Relaxed structures: R-3m KPrS2(0001) on I41/amd ThSiO4(100)

6 cells of KPrS2(0001) on 2 of ThSiO4(100), with [10-10] along [010]; the film is strained by +0.3% and −2.2% in the plane and +0.9% along its normal. The learned potential PET-MAD placed the film on the substrate, for up to three pairs of terminations. DFT then relaxed up to 6 Å on each side of the interface, with the rest of the substrate held and the rest of the film rigid, and the same atoms of each slab alone.

The interface (18 K, 96 O, 18 Pr, 36 S, 24 Si and 24 Th atoms), relaxed in r2SCAN+rVV10:
216
Lattice="0 7.1245 0 -12.6614 0 0 0 0 57.6" pbc="T T F"
O -7.477 3.557 6.867
O -1.147 3.557 6.867
O -6.775 7.122 6.863
O -0.444 7.122 6.863
O -9.014 1.237 7.965
O -2.684 1.237 7.965
O -11.563 2.316 7.961
O -5.233 2.316 7.961
Si -12.649 3.557 7.978
Si -6.319 3.557 7.978
O -11.565 4.799 7.958
O -5.234 4.799 7.958
O -9.013 5.877 7.96
O -2.683 5.877 7.96
Si -7.93 7.12 7.979
Si -1.599 7.12 7.979
Th -9.38 3.558 8.06
Th -3.05 3.558 8.06
Th -11.2 7.118 8.061
Th -4.869 7.118 8.061
O -7.302 3.561 9.334
O -0.971 3.561 9.334
O -6.94 7.122 9.331
O -0.61 7.122 9.331
O -10.009 3.563 10.315
O -3.679 3.563 10.315
O -10.567 7.12 10.315
O -4.236 7.12 10.315
O -8.467 1.256 11.584
O -2.136 1.256 11.584
O -12.108 2.298 11.585
O -5.777 2.298 11.585
Si -11.069 3.56 11.571
Th -7.896 3.557 11.587
Si -4.738 3.56 11.571
Th -1.565 3.557 11.587
O -12.109 4.82 11.587
O -5.778 4.82 11.587
O -8.466 5.859 11.585
O -2.135 5.859 11.585
Si -9.507 7.119 11.57
Th -6.349 7.122 11.586
Si -3.176 7.119 11.57
Th -0.019 7.122 11.586
O -10.54 0 12.836
O -4.21 0 12.836
O -10.035 3.562 12.836
O -3.704 3.562 12.836
O -6.869 0 13.877
O -0.539 0 13.877
O -7.375 3.562 13.877
O -1.044 3.562 13.877
Th -11.079 0 15.138
Si -7.913 0 15.138
Th -4.748 0 15.138
Si -1.583 0 15.138
O -8.957 1.261 15.138
O -2.627 1.261 15.138
O -11.617 2.302 15.138
O -5.287 2.302 15.138
Th -9.496 3.562 15.138
Si -6.331 3.562 15.138
Th -3.165 3.562 15.138
Si 0 3.562 15.138
O -11.617 4.823 15.138
O -5.287 4.823 15.138
O -8.957 5.864 15.138
O -2.627 5.864 15.138
O -6.869 0 16.398
O -0.539 0 16.398
O -7.375 3.562 16.398
O -1.044 3.562 16.398
O -10.54 0 17.44
O -4.21 0 17.44
O -10.035 3.562 17.44
O -3.704 3.562 17.44
Si -9.496 0 18.7
Th -6.331 0 18.7
Si -3.165 0 18.7
Th 0 0 18.7
O -8.452 1.261 18.7
O -2.121 1.261 18.7
O -12.123 2.302 18.7
O -5.792 2.302 18.7
Si -11.079 3.562 18.7
Th -7.913 3.562 18.7
Si -4.748 3.562 18.7
Th -1.583 3.562 18.7
O -12.123 4.823 18.7
O -5.792 4.823 18.7
O -8.452 5.864 18.7
O -2.121 5.864 18.7
O -10.54 0 19.961
O -4.21 0 19.961
O -10.035 3.562 19.961
O -3.704 3.562 19.961
O -6.869 0 21.002
O -0.539 0 21.002
O -7.375 3.562 21.002
O -1.044 3.562 21.002
Th -11.06 0.001 22.243
Th -3.182 3.562 22.248
Si -7.894 0 22.279
O -8.938 1.262 22.269
O -2.61 1.261 22.273
O -11.634 2.302 22.269
O -5.303 2.3 22.27
Th -9.512 3.565 22.254
Si -6.346 3.562 22.274
Si -0.015 3.564 22.274
O -11.634 4.826 22.259
O -5.301 4.822 22.263
O -8.94 5.864 22.262
O -2.611 5.862 22.263
Th -4.734 7.123 22.264
Si -1.568 7.123 22.273
O -7.399 3.567 23.539
O -1.07 3.568 23.537
O -6.838 7.12 23.542
O -0.513 7.118 23.536
O -10.12 3.591 24.51
O -3.782 3.57 24.513
O -10.46 7.113 24.496
O -4.123 7.093 24.529
Th -12.532 0.022 25.795
Si -9.467 -0.001 25.827
Th -6.216 0.017 25.835
O -8.4 1.246 25.833
O -12.169 2.321 25.841
Th -8.029 3.546 25.809
Th -1.703 3.535 25.806
O -2.071 1.237 25.863
O -5.837 2.319 25.856
Si -11.104 3.574 25.851
Si -4.768 3.567 25.85
O -12.198 4.804 25.942
O -5.855 4.803 25.936
O -8.389 5.882 25.912
Si -3.138 7.109 25.872
O -2.04 5.882 25.963
O -9.958 3.587 26.973
O -3.63 3.604 26.985
O -10.602 7.102 26.964
O -4.285 7.101 26.996
K -4.847 5.233 28.882
K -9.534 5.446 28.872
K -0.946 5.393 29.008
S -7.192 6.526 30.478
S -0.916 2.979 30.64
S -9.346 3.008 30.655
S -5.106 2.964 30.71
S -2.975 6.536 30.741
S -11.52 6.56 30.699
Pr -9.329 0.623 32.148
Pr -5.133 0.597 32.184
Pr -11.44 4.135 32.248
Pr -7.232 4.136 32.181
Pr -0.908 0.623 32.275
Pr -3.023 4.123 32.292
S -7.245 1.745 33.752
S -3.034 1.739 33.826
S -11.418 1.751 33.791
S -5.147 5.337 33.791
S -0.891 5.322 33.822
S -9.326 5.36 33.754
K -9.343 2.928 35.898
K -5.122 2.928 35.898
K -0.902 2.928 35.898
K -11.453 6.491 35.898
K -7.233 6.491 35.898
K -3.012 6.491 35.898
S -9.343 0.564 38.01
S -5.122 0.564 38.01
S -0.902 0.564 38.01
S -11.453 4.126 38.01
S -7.233 4.126 38.01
S -3.012 4.126 38.01
Pr -11.453 1.741 39.582
Pr -7.233 1.741 39.582
Pr -3.012 1.741 39.582
Pr -9.343 5.303 39.582
Pr -5.122 5.303 39.582
Pr -0.902 5.303 39.582
S -9.343 2.918 41.153
S -5.122 2.918 41.153
S -0.902 2.918 41.153
S -11.453 6.48 41.153
S -7.232 6.48 41.153
S -3.012 6.48 41.153
K -9.343 0.553 43.264
K -5.122 0.553 43.264
K -0.902 0.553 43.264
K -11.453 4.116 43.264
K -7.233 4.116 43.264
K -3.012 4.116 43.264
S -11.455 1.757 45.343
S -7.234 1.757 45.343
S -3.014 1.757 45.343
S -9.345 5.269 45.339
S -5.124 5.269 45.339
S -0.904 5.269 45.339
Pr -11.459 6.479 46.903
Pr -7.238 6.479 46.903
Pr -3.018 6.479 46.903
Pr -9.346 2.887 46.967
Pr -5.126 2.887 46.967
Pr -0.905 2.887 46.967
S -9.345 0.495 48.493
S -5.124 0.495 48.493
S -0.904 0.495 48.493
S -11.455 4.101 48.553
S -7.235 4.101 48.553
S -3.014 4.101 48.553
K -9.345 5.269 50.332
K -5.125 5.269 50.332
K -0.904 5.269 50.332

The strained slab of R-3m KPrS2(0001) alone (18 K, 18 Pr and 36 S atoms), relaxed in r2SCAN+rVV10:
72
Lattice="0 7.1245 0 -12.6614 0 0 0 0 34.56" pbc="T T F"
K -9.368 5.309 6.569
K -5.147 5.309 6.569
K -0.927 5.309 6.569
S -11.478 6.489 8.322
S -7.257 6.489 8.322
S -3.037 6.489 8.323
S -9.368 2.967 8.384
S -5.147 2.968 8.384
S -0.927 2.968 8.384
Pr -9.368 0.579 9.891
Pr -5.147 0.579 9.89
Pr -0.927 0.579 9.89
Pr -11.478 4.101 9.953
Pr -7.257 4.101 9.953
Pr -3.037 4.101 9.954
S -11.478 1.703 11.481
S -7.258 1.703 11.481
S -3.037 1.703 11.481
S -9.368 5.316 11.495
S -5.148 5.316 11.495
S -0.927 5.316 11.495
K -9.368 2.898 13.598
K -5.148 2.898 13.598
K -0.927 2.898 13.598
K -11.478 6.46 13.598
K -7.258 6.46 13.598
K -3.037 6.46 13.598
S -9.368 0.534 15.71
S -5.148 0.534 15.71
S -0.927 0.534 15.71
S -11.479 4.096 15.71
S -7.258 4.096 15.71
S -3.038 4.096 15.71
Pr -11.478 1.711 17.281
Pr -7.258 1.711 17.281
Pr -3.037 1.711 17.281
Pr -9.368 5.273 17.281
Pr -5.148 5.273 17.281
Pr -0.927 5.273 17.281
S -9.368 2.888 18.852
S -5.148 2.888 18.852
S -0.927 2.888 18.852
S -11.478 6.45 18.852
S -7.258 6.45 18.852
S -3.037 6.45 18.852
K -9.368 0.523 20.964
K -5.148 0.523 20.964
K -0.927 0.523 20.964
K -11.478 4.085 20.964
K -7.258 4.085 20.964
K -3.037 4.085 20.964
S -11.48 1.726 23.042
S -7.26 1.726 23.042
S -3.039 1.726 23.042
S -9.37 5.239 23.039
S -5.149 5.239 23.039
S -0.929 5.239 23.039
Pr -11.484 6.449 24.602
Pr -7.263 6.449 24.602
Pr -3.043 6.449 24.602
Pr -9.372 2.857 24.666
Pr -5.151 2.857 24.666
Pr -0.931 2.857 24.666
S -9.37 0.464 26.192
S -5.149 0.464 26.192
S -0.929 0.464 26.192
S -11.481 4.07 26.252
S -7.26 4.07 26.252
S -3.04 4.07 26.252
K -9.371 5.238 28.032
K -5.15 5.238 28.032
K -0.93 5.238 28.032
